Relaxed structures from a DFT study of these cases:
- the reaction Ti(CF3COO)* + CF3COOH(g) → Ti(CF3COO)2* + H* (on O) at a top Ti atom (originally bonded to 5 O) on bare rutile TiO2(110)
- a top Ti atom (originally bonded to 5 O) carrying 1 CF3COO (the surface has 1 H on its O atoms) on bare rutile TiO2(110)
- a top Ti atom (originally bonded to 5 O) carrying 2 CF3COO (the surface has 2 H on its O atoms) on bare rutile TiO2(110)

They can include metastable forms and reference structures, such as a clean host or a free molecule. Learned potentials proposed many of the starting structures, and made any amorphous part.

A slab (C4F6H14O82Ti36), relaxed in r2SCAN+rVV10 with the first 54 atoms held:
142
Lattice="10.9719 0 0 3.3121 10.4601 0 0 0 30" pbc="T T F"
H 0.693 0.504 6
H 3.074 2.247 6
H 5.455 3.991 6
H 7.835 5.734 6
H 10.216 7.477 6
H 12.597 9.221 6
H 6.201 1.511 6.433
O 2.484 1.582 6.391
O 4.865 3.325 6.391
H 8.581 3.255 6.433
H 10.962 4.998 6.433
O 7.245 5.068 6.391
H 2.371 6.741 6.433
O 9.626 6.812 6.391
H 4.751 8.485 6.433
O 12.007 8.555 6.391
H 7.132 10.228 6.433
O 3.415 10.299 6.391
O 6.676 0.872 7.001
O 9.057 2.615 7.001
O 11.438 4.358 7.001
O 2.846 6.102 7.001
O 5.227 7.845 7.001
O 7.608 9.588 7.001
Ti 0 0 8.27
Ti 5.486 0 8.27
O 9.032 0.152 8.27
O 4.321 1.591 8.27
Ti 2.381 1.743 8.27
Ti 7.867 1.743 8.27
O 11.413 1.895 8.27
O 6.701 3.335 8.27
Ti 4.761 3.487 8.27
Ti 10.247 3.487 8.27
O 2.821 3.639 8.27
O 9.082 5.078 8.27
Ti 1.656 5.23 8.27
Ti 7.142 5.23 8.27
O 5.202 5.382 8.27
O 11.463 6.821 8.27
Ti 4.037 6.973 8.27
Ti 9.523 6.973 8.27
O 7.583 7.125 8.27
O 2.871 8.565 8.27
Ti 6.417 8.717 8.27
Ti 11.903 8.717 8.27
O 9.963 8.869 8.27
O 5.252 10.308 8.27
O 6.676 0.872 9.538
O 9.057 2.615 9.538
O 11.438 4.358 9.538
O 2.846 6.102 9.538
O 5.227 7.845 9.538
O 7.608 9.588 9.538
O 2.398 1.735 10.315
O 4.768 3.471 10.295
O 7.147 5.211 10.29
O 9.542 6.958 10.285
O 11.942 8.713 10.285
O 3.346 10.458 10.295
Ti 8.335 6.061 11.436
Ti 10.756 7.854 11.427
O 8.635 0.704 11.535
O 7.118 2.76 11.543
Ti 5.888 4.301 11.459
O 9.498 4.514 11.542
O 11.886 6.26 11.546
O 7.19 7.672 11.52
O 9.576 9.414 11.51
Ti 13.195 9.627 11.456
Ti 1.265 0.92 11.621
Ti 6.69 0.869 11.572
O 4.754 1.01 11.552
O 11.001 2.453 11.553
Ti 3.528 2.551 11.619
Ti 9.075 2.6 11.611
O 2.418 4.203 11.55
Ti 11.459 4.355 11.649
O 4.811 5.944 11.551
Ti 5.231 7.838 11.636
O 3.303 7.994 11.558
Ti 7.612 9.556 11.565
O 5.697 9.73 11.553
Ti 2.86 6.081 11.665
O 2.397 1.735 12.837
O 7.165 5.241 12.819
O 9.531 6.977 12.822
O 11.908 8.695 12.805
O 4.767 3.51 12.854
O 3.337 10.423 12.855
O 6.686 0.848 13.503
O 9.056 2.611 13.506
O 11.444 4.383 13.519
O 2.863 6.079 13.54
O 5.261 7.866 13.538
O 7.658 9.52 13.512
Ti 5.457 0.026 14.648
Ti 7.154 5.198 14.598
Ti 9.52 6.998 14.604
Ti 11.915 8.725 14.583
Ti 4.748 3.47 14.746
O 9.02 0.109 14.847
O 4.323 1.572 14.756
O 11.47 1.873 14.773
O 6.734 3.345 14.848
Ti 3.346 10.459 14.752
Ti 7.991 1.816 14.904
Ti 10.301 3.532 14.938
O 9.073 5.115 14.935
O 5.26 5.351 14.91
O 2.838 8.567 14.904
O 9.996 8.846 14.924
O 2.836 3.555 15.012
Ti 12.612 5.255 14.992
Ti 4.001 6.931 14.998
O 11.432 6.853 14.958
O 7.617 7.088 14.962
Ti 6.346 8.611 14.951
O 5.284 10.355 15.036
Ti 2.347 1.75 15.37
O 9.122 2.57 16.042
O 6.646 0.886 16.09
O 11.439 4.351 16.059
O 2.854 6.079 16.083
O 5.225 7.837 16.077
O 7.675 9.571 16.093
O 10.8 0.158 16.808
H 6.976 0.356 16.824
O 4.92 3.309 16.821
H 7.37 10.13 16.824
O 3.577 1.536 17.125
O 1.257 1.854 17.14
C 11.258 1.128 17.448
C 4.515 2.308 17.44
F 5.426 0.626 18.838
F 9.332 0.985 18.834
C 10.579 1.459 18.797
C 5.224 1.957 18.769
F 6.4 2.561 18.876
F 10.545 2.77 19.007
F 0.305 0.884 19.789
F 4.457 2.312 19.803

A slab (C4F6H14O82Ti36), relaxed in r2SCAN+rVV10 with the first 54 atoms held:
142
Lattice="10.9719 0 0 3.3121 10.4601 0 0 0 30" pbc="T T F"
H 0.693 0.504 6
H 3.074 2.247 6
H 5.455 3.991 6
H 7.835 5.734 6
H 10.216 7.477 6
H 12.597 9.221 6
H 6.201 1.511 6.433
O 2.484 1.582 6.391
O 4.865 3.325 6.391
H 8.581 3.255 6.433
H 10.962 4.998 6.433
O 7.245 5.068 6.391
H 2.371 6.741 6.433
O 9.626 6.812 6.391
H 4.751 8.485 6.433
O 12.007 8.555 6.391
H 7.132 10.228 6.433
O 3.415 10.299 6.391
O 6.676 0.872 7.001
O 9.057 2.615 7.001
O 11.438 4.358 7.001
O 2.846 6.102 7.001
O 5.227 7.845 7.001
O 7.608 9.588 7.001
Ti 0 0 8.27
Ti 5.486 0 8.27
O 9.032 0.152 8.27
O 4.321 1.591 8.27
Ti 2.381 1.743 8.27
Ti 7.867 1.743 8.27
O 11.413 1.895 8.27
O 6.701 3.335 8.27
Ti 4.761 3.487 8.27
Ti 10.247 3.487 8.27
O 2.821 3.639 8.27
O 9.082 5.078 8.27
Ti 1.656 5.23 8.27
Ti 7.142 5.23 8.27
O 5.202 5.382 8.27
O 11.463 6.821 8.27
Ti 4.037 6.973 8.27
Ti 9.523 6.973 8.27
O 7.583 7.125 8.27
O 2.871 8.565 8.27
Ti 6.417 8.717 8.27
Ti 11.903 8.717 8.27
O 9.963 8.869 8.27
O 5.252 10.308 8.27
O 6.676 0.872 9.538
O 9.057 2.615 9.538
O 11.438 4.358 9.538
O 2.846 6.102 9.538
O 5.227 7.845 9.538
O 7.608 9.588 9.538
O 0.033 -0.001 10.297
O 2.396 1.735 10.317
O 4.769 3.467 10.294
O 7.148 5.21 10.289
O 9.541 6.961 10.287
O 11.938 8.719 10.288
Ti 8.322 6.081 11.435
Ti 10.739 7.879 11.429
O 8.639 0.714 11.537
O 11.002 2.458 11.545
Ti 9.074 2.592 11.546
Ti 5.891 4.3 11.455
O 9.493 4.509 11.537
O 4.799 5.927 11.54
O 11.883 6.263 11.54
O 7.196 7.673 11.533
O 9.572 9.415 11.526
Ti 13.19 9.638 11.46
Ti 1.265 0.912 11.632
O 4.752 1.011 11.556
Ti 3.507 2.574 11.609
O 7.139 2.768 11.556
O 2.421 4.208 11.555
Ti 2.846 6.1 11.572
O 3.299 8 11.554
Ti 7.606 9.59 11.586
O 5.685 9.727 11.567
Ti 6.676 0.875 11.681
Ti 11.432 4.361 11.668
Ti 5.241 7.827 11.663
O 2.394 1.74 12.841
O 4.808 3.459 12.849
O 7.175 5.225 12.816
O 9.538 6.963 12.823
O 11.892 8.719 12.813
O 10.961 0.012 12.859
O 6.697 0.855 13.537
O 9.096 2.602 13.538
O 11.402 4.365 13.526
O 2.85 6.111 13.502
O 5.259 7.817 13.521
O 7.665 9.567 13.516
Ti 7.143 5.202 14.595
Ti 9.556 6.938 14.603
Ti 11.907 8.739 14.591
Ti 4.749 3.452 14.729
O 2.834 3.6 14.753
Ti 1.759 5.291 14.813
O 5.271 10.339 14.775
Ti 3.395 10.399 14.761
O 9.03 0.106 14.908
Ti 7.957 1.753 14.881
O 6.722 3.35 14.908
Ti 10.215 3.449 14.912
O 9.092 5.096 14.949
O 5.266 5.37 14.853
O 11.456 6.843 14.914
O 7.632 7.068 14.946
O 2.841 8.555 14.852
Ti 8.724 10.354 14.889
O 4.286 1.593 15.014
O 11.495 1.89 15.035
Ti 4.078 6.959 14.983
Ti 6.43 8.657 14.955
O 9.995 8.822 14.96
Ti 2.385 1.741 15.35
O 9.079 2.596 16.039
O 2.878 6.025 16.028
O 7.613 9.565 16.042
O 6.68 0.873 16.135
O 11.45 4.403 16.117
O 5.218 7.875 16.06
O 4.684 3.641 16.829
O 3.435 10.272 16.827
H 6.311 1.383 16.864
H 11.864 3.987 16.887
O 2.166 0.688 17.137
O 2.56 2.983 17.124
C 3.594 3.617 17.439
C 1.149 0.054 17.497
F 4.323 5.466 18.75
C 3.508 4.42 18.758
F 4.913 8.686 18.921
C 4.488 9.953 18.94
F 2.258 4.846 18.968
F 3.264 9.981 19.472
F 1.993 0.203 19.717
F 3.854 3.615 19.775

A slab (C4F6H14O82Ti36), relaxed in r2SCAN+rVV10 with the first 54 atoms held:
142
Lattice="10.9719 0 0 3.3121 10.4601 0 0 0 30" pbc="T T F"
H 0.693 0.504 6
H 3.074 2.247 6
H 5.455 3.991 6
H 7.835 5.734 6
H 10.216 7.477 6
H 12.597 9.221 6
H 6.201 1.511 6.433
O 2.484 1.582 6.391
O 4.865 3.325 6.391
H 8.581 3.255 6.433
H 10.962 4.998 6.433
O 7.245 5.068 6.391
H 2.371 6.741 6.433
O 9.626 6.812 6.391
H 4.751 8.485 6.433
O 12.007 8.555 6.391
H 7.132 10.228 6.433
O 3.415 10.299 6.391
O 6.676 0.872 7.001
O 9.057 2.615 7.001
O 11.438 4.358 7.001
O 2.846 6.102 7.001
O 5.227 7.845 7.001
O 7.608 9.588 7.001
Ti 0 0 8.27
Ti 5.486 0 8.27
O 9.032 0.152 8.27
O 4.321 1.591 8.27
Ti 2.381 1.743 8.27
Ti 7.867 1.743 8.27
O 11.413 1.895 8.27
O 6.701 3.335 8.27
Ti 4.761 3.487 8.27
Ti 10.247 3.487 8.27
O 2.821 3.639 8.27
O 9.082 5.078 8.27
Ti 1.656 5.23 8.27
Ti 7.142 5.23 8.27
O 5.202 5.382 8.27
O 11.463 6.821 8.27
Ti 4.037 6.973 8.27
Ti 9.523 6.973 8.27
O 7.583 7.125 8.27
O 2.871 8.565 8.27
Ti 6.417 8.717 8.27
Ti 11.903 8.717 8.27
O 9.963 8.869 8.27
O 5.252 10.308 8.27
O 6.676 0.872 9.538
O 9.057 2.615 9.538
O 11.438 4.358 9.538
O 2.846 6.102 9.538
O 5.227 7.845 9.538
O 7.608 9.588 9.538
O 2.397 1.737 10.307
O 4.771 3.47 10.292
O 7.15 5.211 10.288
O 9.544 6.963 10.288
O 11.935 8.718 10.29
O 3.341 10.459 10.294
Ti 8.327 6.079 11.434
Ti 10.745 7.873 11.436
O 8.632 0.708 11.548
O 4.747 1.004 11.55
O 11.004 2.461 11.545
Ti 5.893 4.298 11.453
O 9.498 4.513 11.543
O 4.803 5.931 11.547
O 11.884 6.262 11.544
O 7.199 7.677 11.535
O 9.566 9.412 11.53
Ti 7.612 9.59 11.535
Ti 13.189 9.635 11.458
Ti 1.268 0.917 11.62
Ti 3.508 2.571 11.61
Ti 9.075 2.592 11.588
O 7.131 2.765 11.559
O 2.42 4.209 11.552
Ti 2.847 6.093 11.582
O 3.298 8.001 11.554
O 5.692 9.731 11.558
Ti 6.678 0.875 11.687
Ti 11.435 4.359 11.665
Ti 5.238 7.832 11.668
O 2.395 1.74 12.821
O 7.178 5.229 12.81
O 9.541 6.965 12.828
O 11.894 8.712 12.816
O 10.969 0.012 12.855
O 4.799 3.456 12.85
O 6.66 0.846 13.543
O 9.092 2.6 13.53
O 11.422 4.363 13.533
O 2.851 6.101 13.507
O 5.257 7.849 13.523
O 7.659 9.57 13.529
Ti 7.135 5.221 14.587
Ti 9.548 6.948 14.609
Ti 11.932 8.732 14.596
Ti 4.77 3.431 14.731
Ti 3.403 10.436 14.747
O 2.837 3.586 14.81
O 5.258 5.381 14.83
O 2.855 8.554 14.836
Ti 6.491 8.751 14.843
O 5.278 10.33 14.814
O 9.032 0.105 14.899
Ti 8.007 1.786 14.875
O 6.721 3.361 14.892
Ti 3.958 6.877 14.857
O 11.447 6.856 14.946
O 7.618 7.087 14.935
Ti 8.781 10.377 14.912
O 4.276 1.589 15.049
O 11.507 1.871 15.04
Ti 10.281 3.512 15.002
O 9.077 5.116 14.963
Ti 12.616 5.201 14.955
O 9.996 8.839 14.965
Ti 2.39 1.785 15.459
O 2.898 6.05 16.038
O 7.607 9.558 16.031
O 6.69 0.888 16.143
O 9.07 2.602 16.057
O 11.461 4.372 16.076
O 5.214 7.861 16.097
O 4.766 3.68 16.814
O 3.382 10.252 16.824
H 6.333 1.418 16.865
H 5.415 7.568 16.992
O 2.102 0.672 17.2
O 2.689 2.926 17.196
C 1.091 0.003 17.507
C 3.699 3.607 17.466
F 4.413 5.506 18.71
C 3.638 4.417 18.782
F 5.403 8.818 18.874
C 4.472 9.799 18.903
F 2.399 4.794 19.067
F 3.313 9.253 19.248
F 1.521 0.217 19.835
F 4.096 3.649 19.785

A slab (C4F6H14O82Ti36), relaxed in r2SCAN+rVV10 with the first 54 atoms held:
142
Lattice="10.9719 0 0 3.3121 10.4601 0 0 0 30" pbc="T T F"
H 0.693 0.504 6
H 3.074 2.247 6
H 5.455 3.991 6
H 7.835 5.734 6
H 10.216 7.477 6
H 12.597 9.221 6
H 6.201 1.511 6.433
O 2.484 1.582 6.391
O 4.865 3.325 6.391
H 8.581 3.255 6.433
H 10.962 4.998 6.433
O 7.245 5.068 6.391
H 2.371 6.741 6.433
O 9.626 6.812 6.391
H 4.751 8.485 6.433
O 12.007 8.555 6.391
H 7.132 10.228 6.433
O 3.415 10.299 6.391
O 6.676 0.872 7.001
O 9.057 2.615 7.001
O 11.438 4.358 7.001
O 2.846 6.102 7.001
O 5.227 7.845 7.001
O 7.608 9.588 7.001
Ti 0 0 8.27
Ti 5.486 0 8.27
O 9.032 0.152 8.27
O 4.321 1.591 8.27
Ti 2.381 1.743 8.27
Ti 7.867 1.743 8.27
O 11.413 1.895 8.27
O 6.701 3.335 8.27
Ti 4.761 3.487 8.27
Ti 10.247 3.487 8.27
O 2.821 3.639 8.27
O 9.082 5.078 8.27
Ti 1.656 5.23 8.27
Ti 7.142 5.23 8.27
O 5.202 5.382 8.27
O 11.463 6.821 8.27
Ti 4.037 6.973 8.27
Ti 9.523 6.973 8.27
O 7.583 7.125 8.27
O 2.871 8.565 8.27
Ti 6.417 8.717 8.27
Ti 11.903 8.717 8.27
O 9.963 8.869 8.27
O 5.252 10.308 8.27
O 6.676 0.872 9.538
O 9.057 2.615 9.538
O 11.438 4.358 9.538
O 2.846 6.102 9.538
O 5.227 7.845 9.538
O 7.608 9.588 9.538
O 2.393 1.747 10.31
O 4.786 3.46 10.308
O 7.145 5.206 10.294
O 9.548 6.959 10.284
O 11.936 8.718 10.294
O 3.344 10.441 10.303
Ti 8.291 6.136 11.43
Ti 10.709 7.911 11.435
O 8.64 0.711 11.529
Ti 1.171 0.923 11.514
O 11.025 2.458 11.54
Ti 3.544 2.673 11.527
O 2.418 4.191 11.537
Ti 5.879 4.378 11.524
O 9.501 4.507 11.537
O 4.792 5.925 11.527
Ti 2.818 6.161 11.531
O 11.894 6.262 11.534
O 7.195 7.673 11.523
O 9.567 9.415 11.527
Ti 13.111 9.681 11.52
O 4.749 1.011 11.571
Ti 9.025 2.664 11.583
O 7.132 2.767 11.576
O 3.287 7.987 11.565
Ti 7.589 9.634 11.6
O 5.685 9.735 11.565
Ti 6.67 0.887 11.704
Ti 11.429 4.378 11.676
Ti 5.23 7.863 11.693
O 10.967 0.03 12.841
O 2.416 1.709 12.842
O 7.172 5.233 12.808
O 9.539 6.963 12.82
O 11.898 8.711 12.815
O 4.751 3.497 12.856
O 6.723 0.826 13.534
O 9.095 2.609 13.516
O 11.437 4.398 13.52
O 2.844 6.074 13.514
O 5.259 7.792 13.508
O 7.645 9.552 13.527
H 2.788 1.223 13.6
Ti 7.091 5.226 14.608
Ti 9.516 6.98 14.61
Ti 11.939 8.773 14.618
Ti 4.77 3.322 14.783
O 5.283 5.423 14.849
Ti 12.649 5.364 14.829
O 2.858 8.537 14.83
O 5.203 10.141 14.815
Ti 3.465 10.456 14.763
O 9.033 0.084 14.907
O 4.459 1.6 14.877
O 6.721 3.359 14.875
Ti 10.09 3.458 14.863
Ti 4.013 6.929 14.901
Ti 6.518 8.799 14.885
Ti 5.511 0.005 15.03
Ti 7.866 1.687 15.019
O 2.802 3.629 15.01
O 9.099 5.112 14.973
O 11.443 6.821 14.986
O 7.631 7.071 14.965
O 10.015 8.799 14.962
O 11.423 1.904 15.053
O 2.884 6.09 16.024
O 6.721 0.836 16.113
O 9.053 2.618 16.061
O 11.547 4.204 16.132
O 5.234 7.833 16.147
O 7.607 9.575 16.077
Ti 1.673 2.797 16.179
O 4.873 3.714 16.831
O 3.341 10.248 16.84
H 5.508 7.413 16.969
O 1.558 1.289 17.523
C 0.82 0.277 17.656
O 2.821 3.508 17.71
C 3.988 3.955 17.672
F 5.309 5.793 18.413
C 4.396 4.891 18.835
F 5.423 9.251 18.932
C 4.297 9.987 19.001
F 3.277 9.168 19.233
F 3.357 5.552 19.323
F 4.957 4.176 19.815
F 1.1 0.375 20.02

A slab (C4F6H14O82Ti36), relaxed in r2SCAN+rVV10 with the first 54 atoms held:
142
Lattice="10.9719 0 0 3.3121 10.4601 0 0 0 30" pbc="T T F"
H 0.693 0.504 6
H 3.074 2.247 6
H 5.455 3.991 6
H 7.835 5.734 6
H 10.216 7.477 6
H 12.597 9.221 6
H 6.201 1.511 6.433
O 2.484 1.582 6.391
O 4.865 3.325 6.391
H 8.581 3.255 6.433
H 10.962 4.998 6.433
O 7.245 5.068 6.391
H 2.371 6.741 6.433
O 9.626 6.812 6.391
H 4.751 8.485 6.433
O 12.007 8.555 6.391
H 7.132 10.228 6.433
O 3.415 10.299 6.391
O 6.676 0.872 7.001
O 9.057 2.615 7.001
O 11.438 4.358 7.001
O 2.846 6.102 7.001
O 5.227 7.845 7.001
O 7.608 9.588 7.001
Ti 0 0 8.27
Ti 5.486 0 8.27
O 9.032 0.152 8.27
O 4.321 1.591 8.27
Ti 2.381 1.743 8.27
Ti 7.867 1.743 8.27
O 11.413 1.895 8.27
O 6.701 3.335 8.27
Ti 4.761 3.487 8.27
Ti 10.247 3.487 8.27
O 2.821 3.639 8.27
O 9.082 5.078 8.27
Ti 1.656 5.23 8.27
Ti 7.142 5.23 8.27
O 5.202 5.382 8.27
O 11.463 6.821 8.27
Ti 4.037 6.973 8.27
Ti 9.523 6.973 8.27
O 7.583 7.125 8.27
O 2.871 8.565 8.27
Ti 6.417 8.717 8.27
Ti 11.903 8.717 8.27
O 9.963 8.869 8.27
O 5.252 10.308 8.27
O 6.676 0.872 9.538
O 9.057 2.615 9.538
O 11.438 4.358 9.538
O 2.846 6.102 9.538
O 5.227 7.845 9.538
O 7.608 9.588 9.538
O 0.035 0 10.296
O 2.4 1.735 10.323
O 4.767 3.467 10.296
O 7.145 5.208 10.287
O 9.543 6.962 10.285
O 11.941 8.716 10.286
Ti 8.324 6.077 11.429
Ti 10.754 7.858 11.428
O 8.643 0.708 11.532
O 7.12 2.762 11.545
O 2.42 4.205 11.546
Ti 5.89 4.3 11.458
O 9.495 4.515 11.536
O 4.803 5.941 11.541
O 11.891 6.265 11.535
O 7.184 7.665 11.523
O 9.58 9.415 11.523
Ti 13.188 9.636 11.457
Ti 1.266 0.915 11.621
Ti 6.684 0.865 11.584
O 4.761 1.017 11.566
O 11.001 2.454 11.555
Ti 3.528 2.558 11.62
Ti 9.069 2.604 11.586
Ti 2.861 6.082 11.608
Ti 5.231 7.846 11.608
O 3.299 7.989 11.552
O 5.683 9.726 11.558
Ti 11.448 4.358 11.66
Ti 7.619 9.568 11.661
O 7.159 5.243 12.812
O 9.537 6.969 12.816
O 11.915 8.694 12.812
O 2.396 1.738 12.851
O 4.767 3.519 12.854
O 3.335 10.418 12.853
O 6.715 0.84 13.504
O 9.053 2.621 13.504
O 11.442 4.4 13.517
O 2.855 6.072 13.536
O 5.254 7.85 13.535
O 7.641 9.521 13.516
Ti 7.148 5.21 14.59
Ti 9.537 6.965 14.596
Ti 11.931 8.717 14.59
Ti 0.027 0.013 14.747
O 4.309 1.585 14.728
O 11.458 1.882 14.731
Ti 4.768 3.453 14.746
Ti 5.58 0.036 14.811
O 6.734 3.361 14.848
Ti 10.189 3.429 14.811
O 9.033 0.104 14.855
O 9.079 5.101 14.908
Ti 1.723 5.297 14.898
O 5.26 5.359 14.914
O 11.447 6.838 14.948
O 2.848 8.568 14.91
Ti 6.379 8.631 14.9
O 10.001 8.825 14.915
Ti 7.884 1.733 14.991
O 2.824 3.574 15.013
Ti 4.053 6.961 15.002
O 7.632 7.087 14.953
O 5.282 10.351 15.009
Ti 2.399 1.734 15.282
O 6.629 0.89 16.027
O 9.136 2.578 16.028
O 11.412 4.368 16.1
O 2.855 6.075 16.062
O 5.25 7.852 16.062
O 7.664 9.56 16.098
O 10.859 0.195 16.819
O 4.914 3.27 16.818
H 11.707 3.872 16.877
H 7.374 10.052 16.88
O 3.55 1.508 17.083
O 1.247 1.959 17.084
C 11.279 1.2 17.424
C 4.491 2.266 17.423
F 9.371 1.064 18.841
C 10.598 1.56 18.764
C 5.168 1.907 18.766
F 6.394 2.403 18.847
F 5.228 0.577 18.913
F 10.538 2.89 18.909
F 0.356 1.062 19.774
F 4.434 2.405 19.773
